Crystal record: LiMgGaO3 (Imm2)

LiMgGaO3 was derived from LiMgInO3 (Imm2; itself a constructed crystal) by replacing In by Ga.

How was it computed?
The geometry is from r2SCAN (VASP, 520 eV cutoff) under symmetry constraints. Single-point runs followed with the hybrid HSE06 (VASP).

Computing times, on virtual CPUs of a shared Intel Xeon server
Method | k-points | One run
r2SCAN (VASP) | 8×8×8 | 1.8 min on 1 CPU
r2SCAN+rVV10 (VASP) | 8×8×8 | 2.9 min on 1 CPU
DSH (VASP) | 5×5×5 | 5.6 min on 6 CPUs
HSE06 (VASP) | 5×5×5 | 6.1 min on 4 CPUs
One run is the wall time to compute the 6-atom cell from scratch, at fixed geometry with those k-points, plus any analysis of its bands, orbitals and charges, which differs between methods. One run of DSH (VASP) leaves out the run for its permittivity.

A mobility here is the drift mobility that phonons alone allow, with no impurities, defects or alloy disorder; a Hall mobility can be 0.6 to 2 times that. It is from the Boltzmann equation at the r2SCAN geometry, with bands fitted to a separate HSE06 run and spin–orbit coupling added. The phonons and couplings are PBEsol's, as the program for them takes no meta-GGA. The phonons are adjusted to match the speeds of sound and zone-centre vibrations of r2SCAN (VASP), and PBEsol's permittivity is lowered by a rule tuned to measured ones. In tests with r2SCAN the mobility was 0.7 to 1.2 times the highest measured one for the purest crystals (Si, Ge, GaAs and InP). Across 33 crystals this ratio was typically 1.3, as it was with PBEsol, and between 0.8 and 5 in four cases out of five. A change of under about 10% can be numerical.

Where are the atoms?
The crystal is orthorhombic (Imm2). Its primitive cell in extended XYZ format, in Å:
6
Lattice="-2.9246 0 0 0 4.078 0 1.4623 -2.039 -4.4349" pbc="T T T"
Li -1.462 2.039 -4.279
O -1.462 0 -4.286
O -1.462 0 -1.548
O 0 2.039 -2.812
Mg -1.462 2.039 -1.361
Ga 0 0 -2.9

What does the calculation predict?
Property | r2SCAN | HSE06
Band gap (eV) | 4.25 | 5.28
Formation energy (eV/atom) | −2.479 | n/a
Volume per atom (Å³) | 8.82 | n/a
Electron mobility at 300 K (mean over directions), in cm²/(V s) | 239 | n/a

In r2SCAN the gap is nearly direct; the valence edge is mainly O p; the conduction edge is mainly Ga s and O s. The hybrid DSH in the program VASP disagrees on the band gap, giving 6.77 eV. TM in the program VASP has no result, as its relaxation didn't settle in 14 steps.

What is known of its stability?
At 0 K, r2SCAN finds no imaginary vibration at the zone centre.